Relaxed surfaces of NiTi2S4 (P2/m)

Miller indices refer to the conventional cell with roughly a = 5.9 Å, b = 13.7 Å, c = 5.7 Å, beta = 90.2°. A slab's termination, or an adsorbate's site, needn't be the most stable one. Unless it was free, the lattice is the bulk crystal's, which may come from another functional.

A (001) slab (8 Ni, 32 S and 16 Ti atoms, net moment 1.1 μB), relaxed in r2SCAN with the first 20 atoms held:
56
Lattice="5.8947 0 0 0 13.5672 0 0 0 26.1176" pbc="T T F"
S 3.936 3.383 11.633
S 0.99 5.091 11.646
S 3.953 6.784 11.644
S 0.99 8.476 11.646
S 3.936 10.184 11.633
S 3.944 0 11.719
S 0.997 1.692 11.682
S 0.997 11.875 11.682
Ni 0.022 0 13.059
Ni 2.969 1.829 13.059
Ni 0.022 6.784 13.059
Ni 2.969 11.738 13.059
S 1.995 0 14.398
S 4.941 1.692 14.436
S 4.941 11.875 14.436
S 2.003 3.383 14.484
S 4.949 5.091 14.472
S 1.985 6.784 14.473
S 4.949 8.476 14.472
S 2.003 10.184 14.484
Ni 2.962 1.71 7.916
Ni 2.962 11.858 7.916
S 1.902 0 8.608
S 4.965 1.697 8.737
S 1.955 3.436 8.741
S 1.955 10.131 8.741
S 4.965 11.87 8.737
S 4.906 5.077 8.786
S 1.971 6.784 8.782
S 4.906 8.49 8.786
Ti 5.879 6.784 10.132
Ti 0.049 0 10.151
Ti 0.013 3.389 10.2
Ti 2.936 5.095 10.204
Ti 2.936 8.472 10.204
Ti 0.013 10.178 10.2
Ti 2.979 1.707 10.28
Ti 2.979 11.86 10.28
Ti 0.006 0 15.833
Ti 0.021 6.784 15.838
Ti 0.065 3.372 15.914
Ti 2.97 5.062 15.933
Ti 2.97 8.505 15.933
Ti 0.065 10.195 15.914
Ti 2.977 1.693 15.966
Ti 2.977 11.875 15.966
S 3.988 3.387 17.318
S 3.988 10.18 17.318
S 3.91 0 17.408
S 1.03 1.722 17.394
S 1.039 5.037 17.392
S 3.9 6.784 17.38
S 1.039 8.53 17.392
S 1.03 11.845 17.394
Ni 0.02 0 18.196
Ni 0.023 6.784 18.156

A (001) slab with H added as an adsorbate (1 H, 8 Ni, 32 S and 16 Ti atoms, net moment 0.8 μB), relaxed in r2SCAN with the first 38 atoms held:
57
Lattice="5.8947 0 0 0 13.5672 0 0 0 26.1176" pbc="T T F"
Ni 0.02 0 6.672
Ni 0.023 6.784 6.712
S 3.91 0 7.46
S 1.03 1.722 7.473
S 3.988 3.387 7.55
S 1.039 5.037 7.475
S 3.9 6.784 7.487
S 1.039 8.53 7.475
S 3.988 10.18 7.55
S 1.03 11.845 7.473
Ti 2.977 1.693 8.902
Ti 2.97 5.062 8.934
Ti 2.97 8.505 8.934
Ti 2.977 11.875 8.902
Ti 0.006 0 9.034
Ti 0.065 3.372 8.953
Ti 0.021 6.784 9.029
Ti 0.065 10.195 8.953
S 4.941 1.692 10.432
S 2.003 3.383 10.383
S 4.949 5.091 10.396
S 1.985 6.784 10.394
S 4.949 8.476 10.396
S 2.003 10.184 10.383
S 4.941 11.875 10.432
S 1.995 0 10.469
Ni 0.022 0 11.809
Ni 2.969 1.829 11.809
Ni 0.022 6.784 11.809
Ni 2.969 11.738 11.809
S 3.944 0 13.148
S 0.997 1.692 13.186
S 3.936 3.383 13.234
S 0.99 5.091 13.222
S 3.953 6.784 13.223
S 0.99 8.476 13.222
S 3.936 10.184 13.234
S 0.997 11.875 13.186
Ti 5.882 0.004 14.646
Ti 2.968 1.702 14.617
Ti 2.959 11.869 14.623
Ti 0.011 3.375 14.668
Ti 2.96 5.074 14.683
Ti 0.011 6.78 14.731
Ti 2.966 8.49 14.681
Ti 0 10.2 14.663
S 4.947 1.692 16.11
S 4.932 5.067 16.091
S 1.995 6.785 16.089
S 4.934 8.499 16.088
S 4.95 11.87 16.11
S 1.823 13.565 16.075
S 2.017 3.314 16.169
S 2.017 10.251 16.171
Ni 3.064 1.347 17.174
Ni 3.069 12.224 17.183
H 3.592 0 17.976

A (001) slab (8 Ni, 32 S and 16 Ti atoms, net moment 1.2 μB), relaxed in r2SCAN with the first 38 atoms held:
56
Lattice="5.8947 0 0 0 13.5672 0 0 0 26.1176" pbc="T T F"
Ni 0.02 0 6.672
Ni 0.023 6.784 6.712
S 3.91 0 7.46
S 1.03 1.722 7.473
S 3.988 3.387 7.55
S 1.039 5.037 7.475
S 3.9 6.784 7.487
S 1.039 8.53 7.475
S 3.988 10.18 7.55
S 1.03 11.845 7.473
Ti 2.977 1.693 8.902
Ti 2.97 5.062 8.934
Ti 2.97 8.505 8.934
Ti 2.977 11.875 8.902
Ti 0.006 0 9.034
Ti 0.065 3.372 8.953
Ti 0.021 6.784 9.029
Ti 0.065 10.195 8.953
S 4.941 1.692 10.432
S 2.003 3.383 10.383
S 4.949 5.091 10.396
S 1.985 6.784 10.394
S 4.949 8.476 10.396
S 2.003 10.184 10.383
S 4.941 11.875 10.432
S 1.995 0 10.469
Ni 0.022 0 11.809
Ni 2.969 1.829 11.809
Ni 0.022 6.784 11.809
Ni 2.969 11.738 11.809
S 3.944 0 13.148
S 0.997 1.692 13.186
S 3.936 3.383 13.234
S 0.99 5.091 13.222
S 3.953 6.784 13.223
S 0.99 8.476 13.222
S 3.936 10.184 13.234
S 0.997 11.875 13.186
Ti 2.978 1.705 14.586
Ti 2.978 11.862 14.586
Ti 0.046 0 14.715
Ti 0.011 3.388 14.667
Ti 2.936 5.094 14.664
Ti 5.879 6.784 14.735
Ti 2.936 8.473 14.664
Ti 0.011 10.179 14.667
S 4.965 1.696 16.132
S 1.954 3.435 16.129
S 4.906 5.077 16.082
S 1.972 6.784 16.086
S 4.906 8.49 16.082
S 1.954 10.132 16.129
S 4.964 11.871 16.132
S 1.905 0 16.255
Ni 2.963 1.709 16.95
Ni 2.963 11.858 16.95

A (001) slab with OH added as an adsorbate (1 H, 8 Ni, 1 O, 32 S and 16 Ti atoms, net moment 2.7 μB), relaxed in r2SCAN with the first 38 atoms held:
58
Lattice="5.8947 0 0 0 13.5672 0 0 0 26.1176" pbc="T T F"
Ni 0.02 0 6.672
Ni 0.023 6.784 6.712
S 3.91 0 7.46
S 1.03 1.722 7.473
S 3.988 3.387 7.55
S 1.039 5.037 7.475
S 3.9 6.784 7.487
S 1.039 8.53 7.475
S 3.988 10.18 7.55
S 1.03 11.845 7.473
Ti 2.977 1.693 8.902
Ti 2.97 5.062 8.934
Ti 2.97 8.505 8.934
Ti 2.977 11.875 8.902
Ti 0.006 0 9.034
Ti 0.065 3.372 8.953
Ti 0.021 6.784 9.029
Ti 0.065 10.195 8.953
S 4.941 1.692 10.432
S 2.003 3.383 10.383
S 4.949 5.091 10.396
S 1.985 6.784 10.394
S 4.949 8.476 10.396
S 2.003 10.184 10.383
S 4.941 11.875 10.432
S 1.995 0 10.469
Ni 0.022 0 11.809
Ni 2.969 1.829 11.809
Ni 0.022 6.784 11.809
Ni 2.969 11.738 11.809
S 3.944 0 13.148
S 0.997 1.692 13.186
S 3.936 3.383 13.234
S 0.99 5.091 13.222
S 3.953 6.784 13.223
S 0.99 8.476 13.222
S 3.936 10.184 13.234
S 0.997 11.875 13.186
Ti 2.967 1.701 14.635
Ti 2.967 11.866 14.635
Ti 5.868 0 14.658
Ti 0.001 3.377 14.656
Ti 2.963 5.087 14.672
Ti 0.008 6.783 14.736
Ti 2.963 8.48 14.672
Ti 0.001 10.19 14.656
S 1.851 0 16.069
S 4.942 1.7 16.119
S 4.927 5.07 16.088
S 1.992 6.783 16.089
S 4.927 8.496 16.088
S 4.942 11.867 16.119
S 2.007 3.34 16.163
S 2.007 10.227 16.164
Ni 3.01 1.507 17.23
Ni 3.01 12.06 17.23
O 3.392 0 18.407
H 4.277 0 18.783

A (001) slab with OH added as an adsorbate (1 H, 8 Ni, 1 O, 32 S and 16 Ti atoms, net moment 0.5 μB), relaxed in r2SCAN with the first 38 atoms held:
58
Lattice="5.8947 0 0 0 13.5672 0 0 0 26.1176" pbc="T T F"
Ni 0.02 0 6.672
Ni 0.023 6.784 6.712
S 3.91 0 7.46
S 1.03 1.722 7.473
S 3.988 3.387 7.55
S 1.039 5.037 7.475
S 3.9 6.784 7.487
S 1.039 8.53 7.475
S 3.988 10.18 7.55
S 1.03 11.845 7.473
Ti 2.977 1.693 8.902
Ti 2.97 5.062 8.934
Ti 2.97 8.505 8.934
Ti 2.977 11.875 8.902
Ti 0.006 0 9.034
Ti 0.065 3.372 8.953
Ti 0.021 6.784 9.029
Ti 0.065 10.195 8.953
S 4.941 1.692 10.432
S 2.003 3.383 10.383
S 4.949 5.091 10.396
S 1.985 6.784 10.394
S 4.949 8.476 10.396
S 2.003 10.184 10.383
S 4.941 11.875 10.432
S 1.995 0 10.469
Ni 0.022 0 11.809
Ni 2.969 1.829 11.809
Ni 0.022 6.784 11.809
Ni 2.969 11.738 11.809
S 3.944 0 13.148
S 0.997 1.692 13.186
S 3.936 3.383 13.234
S 0.99 5.091 13.222
S 3.953 6.784 13.223
S 0.99 8.476 13.222
S 3.936 10.184 13.234
S 0.997 11.875 13.186
Ti 0.037 3.374 14.645
Ti 2.953 1.708 14.679
Ti 2.974 5.107 14.661
Ti 0.008 6.787 14.746
Ti 2.969 8.461 14.662
Ti 0.041 10.2 14.656
Ti 2.955 11.858 14.674
Ti 5.851 13.557 14.655
O 1.883 0 15.425
S 4.955 1.671 16.126
S 4.927 5.064 16.08
S 1.993 6.784 16.093
S 4.923 8.505 16.08
S 4.95 11.903 16.124
S 1.999 3.356 16.154
S 2.001 10.215 16.157
H 1.944 13.565 16.428
Ni 3.101 1.752 17.257
Ni 3.105 11.814 17.265
S 2.754 0 18.373
